Relaxed structures: Im-3m W(100) on Pmn21 Cu2HgSiS4(110)

6 cells of W(100) on 1 of Cu2HgSiS4(110), with [001] along [001]; the film is strained by +4.8% and −1.1% in the plane and −1.1% along its normal. The learned potential PET-MAD placed the film on the substrate, for up to three pairs of terminations. DFT then relaxed up to 6 Å on each side of the interface, with the rest of the substrate held and the rest of the film rigid, and the same atoms of each slab alone.

The strained slab of Im-3m W(100) alone (W48), relaxed in r2SCAN+rVV10:
48
Lattice="6.249 0 0 0 9.9333 0 0 0 24" pbc="T T F"
W 1.862 2.479 6.702
W 5.242 2.981 6.701
W 5.019 5.787 6.715
W 2.038 6.151 6.73
W 5.069 9.236 6.73
W 2.083 9.603 6.716
W 0.389 1.037 8.129
W 3.587 1.091 8.129
W 0.466 4.421 8.129
W 3.516 4.366 8.129
W 0.427 7.695 8.077
W 3.553 7.696 8.097
W 1.987 2.698 9.709
W 5.117 2.76 9.709
W 5.111 6.035 9.698
W 1.992 6.065 9.732
W 5.112 9.326 9.732
W 1.993 9.356 9.698
W 0.42 1.069 11.243
W 3.556 1.072 11.245
W 0.434 4.389 11.243
W 3.547 4.386 11.245
W 0.427 7.695 11.241
W 3.552 7.695 11.237
W 1.989 2.729 12.823
W 5.114 2.729 12.823
W 1.989 6.04 12.823
W 5.114 6.04 12.823
W 1.989 9.351 12.823
W 5.114 9.351 12.823
W 0.428 1.074 14.34
W 3.552 1.074 14.34
W 0.428 4.385 14.34
W 3.552 4.385 14.34
W 0.428 7.696 14.34
W 3.552 7.696 14.34
W 1.992 2.73 15.984
W 5.117 2.73 15.984
W 1.992 6.041 15.984
W 5.117 6.041 15.984
W 1.992 9.352 15.984
W 5.117 9.352 15.984
W 0.435 1.074 17.329
W 3.56 1.074 17.329
W 0.435 4.385 17.329
W 3.56 4.385 17.329
W 0.435 7.696 17.329
W 3.56 7.696 17.329
